Relaxed structures from a DFT study of InCl3 adsorbed on bare Si(100), with buckled dimers (p(2×2))

They can include metastable forms and reference structures, such as a clean host or a free molecule. Learned potentials proposed many of the starting structures, and made any amorphous part.

A slab (Cl3H16InSi56), relaxed in r2SCAN+rVV10 with the first 32 atoms held:
76
Lattice="10.8715 0 0 0 10.8715 0 0 0 30" pbc="T T F"
H 0.814 0.797 5.007
H 6.227 0.815 5
H 1.92 1.904 5.007
H 7.338 1.927 5
H 3.515 3.532 5.007
H 8.969 3.509 5
H 4.622 4.638 5.007
H 10.08 4.62 5
H 6.25 6.233 5.007
H 0.791 6.251 5
H 7.356 7.339 5.007
H 1.903 7.362 5
H 3.533 8.945 5
H 8.951 8.968 5.007
H 4.644 10.056 5
H 10.057 10.074 5.007
Si 0 0 5.929
Si 5.436 0 5.929
Si 2.718 2.718 5.929
Si 8.154 2.718 5.929
Si 0 5.436 5.929
Si 5.436 5.436 5.929
Si 2.718 8.154 5.929
Si 8.154 8.154 5.929
Si 4.077 1.359 7.287
Si 9.513 1.359 7.287
Si 1.359 4.077 7.287
Si 6.795 4.077 7.287
Si 4.077 6.795 7.287
Si 9.513 6.795 7.287
Si 1.359 9.513 7.287
Si 6.795 9.513 7.287
Si 8.138 0.003 8.645
Si 5.482 2.656 8.645
Si 2.708 5.442 8.633
Si 8.164 5.43 8.633
Si 5.39 8.216 8.645
Si 2.734 10.869 8.645
Si 10.849 2.755 8.652
Si 0.023 8.117 8.652
Si 1.37 1.377 9.936
Si 4.088 4.038 9.884
Si 6.784 6.834 9.884
Si 9.503 9.495 9.936
Si 6.803 1.3 10.112
Si 9.486 4.09 10.072
Si 1.385 6.782 10.072
Si 4.069 9.572 10.112
Si 5.436 5.436 11.138
Si 0.001 0 11.235
Si 2.75 2.724 11.282
Si 8.123 8.149 11.281
Si 8.159 2.679 11.463
Si 0 5.436 11.45
Si 2.713 8.193 11.462
Si 5.436 0 11.614
Si 6.708 4.142 12.608
Si 4.165 6.731 12.607
Si 1.313 3.915 12.701
Si 9.558 6.957 12.701
Si 9.639 1.33 12.757
Si 1.234 9.541 12.758
Si 4.092 1.545 12.913
Si 6.78 9.326 12.913
Si 1.99 0.747 13.529
Si 8.882 10.124 13.529
Si 3.099 4.987 13.713
Si 7.771 5.889 13.713
Si 4.946 3.509 14.055
Si 5.923 7.364 14.059
Si 0.399 2.297 14.189
Si 10.474 8.574 14.189
Cl 8.301 5.212 15.673
Cl 2.571 5.666 15.672
In 5.438 5.433 16.01
Cl 5.434 5.432 18.347

A slab (Cl3H16InSi56), relaxed in r2SCAN+rVV10 with the first 32 atoms held:
76
Lattice="10.8715 0 0 0 10.8715 0 0 0 30" pbc="T T F"
H 0.814 0.797 5.007
H 6.227 0.815 5
H 1.92 1.904 5.007
H 7.338 1.927 5
H 3.515 3.532 5.007
H 8.969 3.509 5
H 4.622 4.638 5.007
H 10.08 4.62 5
H 6.25 6.233 5.007
H 0.791 6.251 5
H 7.356 7.339 5.007
H 1.903 7.362 5
H 3.533 8.945 5
H 8.951 8.968 5.007
H 4.644 10.056 5
H 10.057 10.074 5.007
Si 0 0 5.929
Si 5.436 0 5.929
Si 2.718 2.718 5.929
Si 8.154 2.718 5.929
Si 0 5.436 5.929
Si 5.436 5.436 5.929
Si 2.718 8.154 5.929
Si 8.154 8.154 5.929
Si 4.077 1.359 7.287
Si 9.513 1.359 7.287
Si 1.359 4.077 7.287
Si 6.795 4.077 7.287
Si 4.077 6.795 7.287
Si 9.513 6.795 7.287
Si 1.359 9.513 7.287
Si 6.795 9.513 7.287
Si 2.718 0.004 8.645
Si 8.138 0.011 8.646
Si 5.481 2.679 8.641
Si 10.83 2.76 8.646
Si 8.186 5.411 8.637
Si 0.026 8.115 8.645
Si 5.392 8.195 8.638
Si 2.713 5.446 8.65
Si 1.338 1.393 9.925
Si 4.092 4.038 9.921
Si 6.79 6.797 9.871
Si 9.525 9.506 9.925
Si 6.828 1.359 10.092
Si 9.503 4.089 10.114
Si 1.349 6.761 10.082
Si 4.057 9.544 10.077
Si 5.488 5.418 11.199
Si 8.127 8.136 11.22
Si 10.864 0.007 11.251
Si 2.704 2.734 11.262
Si 2.67 8.177 11.439
Si 5.399 0.065 11.469
Si 8.185 2.702 11.534
Si 0.025 5.397 11.534
Si 4.126 6.714 12.566
Si 9.507 6.923 12.741
Si 1.216 9.542 12.723
Si 6.838 9.507 12.683
Si 9.737 1.409 12.832
Si 4.021 1.51 12.753
Si 1.411 3.92 12.825
Si 6.624 4.005 12.797
Si 8.919 10.218 13.497
Si 7.547 5.977 13.564
Si 2.194 0.495 13.83
Si 3.321 4.903 13.824
Si 5.872 7.684 13.793
Si 4.95 3.145 14.236
Si 10.435 8.589 14.157
Si 0.534 2.248 14.33
Cl 2.842 5.936 15.723
Cl 2.986 10.427 15.69
In 4.513 8.114 15.941
Cl 4.295 8.272 18.239

A slab (Cl3H16InSi56), relaxed in r2SCAN+rVV10 with the first 32 atoms held:
76
Lattice="10.8715 0 0 0 10.8715 0 0 0 30" pbc="T T F"
H 0.814 0.797 5.007
H 6.227 0.815 5
H 1.92 1.904 5.007
H 7.338 1.927 5
H 3.515 3.532 5.007
H 8.969 3.509 5
H 4.622 4.638 5.007
H 10.08 4.62 5
H 6.25 6.233 5.007
H 0.791 6.251 5
H 7.356 7.339 5.007
H 1.903 7.362 5
H 3.533 8.945 5
H 8.951 8.968 5.007
H 4.644 10.056 5
H 10.057 10.074 5.007
Si 0 0 5.929
Si 5.436 0 5.929
Si 2.718 2.718 5.929
Si 8.154 2.718 5.929
Si 0 5.436 5.929
Si 5.436 5.436 5.929
Si 2.718 8.154 5.929
Si 8.154 8.154 5.929
Si 4.077 1.359 7.287
Si 9.513 1.359 7.287
Si 1.359 4.077 7.287
Si 6.795 4.077 7.287
Si 4.077 6.795 7.287
Si 9.513 6.795 7.287
Si 1.359 9.513 7.287
Si 6.795 9.513 7.287
Si 8.143 0.007 8.645
Si 5.475 2.685 8.641
Si 10.838 2.757 8.646
Si 8.174 5.416 8.641
Si 2.701 5.45 8.643
Si 0.035 8.114 8.644
Si 5.395 8.195 8.64
Si 2.725 10.864 8.647
Si 1.346 1.381 9.925
Si 4.088 4.064 9.905
Si 6.776 6.802 9.889
Si 9.521 9.486 9.92
Si 6.818 1.349 10.082
Si 9.511 4.095 10.099
Si 1.366 6.777 10.095
Si 4.056 9.53 10.09
Si 2.721 2.731 11.247
Si 5.438 5.439 11.209
Si 8.163 8.106 11.229
Si 10.868 10.866 11.246
Si 5.43 0.019 11.479
Si 8.165 2.711 11.49
Si 0.012 5.431 11.521
Si 2.701 8.165 11.491
Si 6.681 4.118 12.689
Si 4.141 6.72 12.703
Si 6.848 9.432 12.701
Si 9.668 1.373 12.779
Si 4.075 1.494 12.767
Si 1.41 3.947 12.761
Si 9.496 6.917 12.768
Si 1.211 9.513 12.774
Si 2.011 0.706 13.505
Si 8.914 10.165 13.499
Si 7.661 5.906 13.847
Si 3.277 4.867 13.87
Si 5.962 7.614 13.897
Si 5.013 3.212 14.099
Si 0.463 2.296 14.193
Si 10.439 8.566 14.212
Cl 8.003 5.324 15.859
Cl 2.791 5.407 15.873
Cl 5.494 8.1 15.868
In 5.395 3.88 16.853
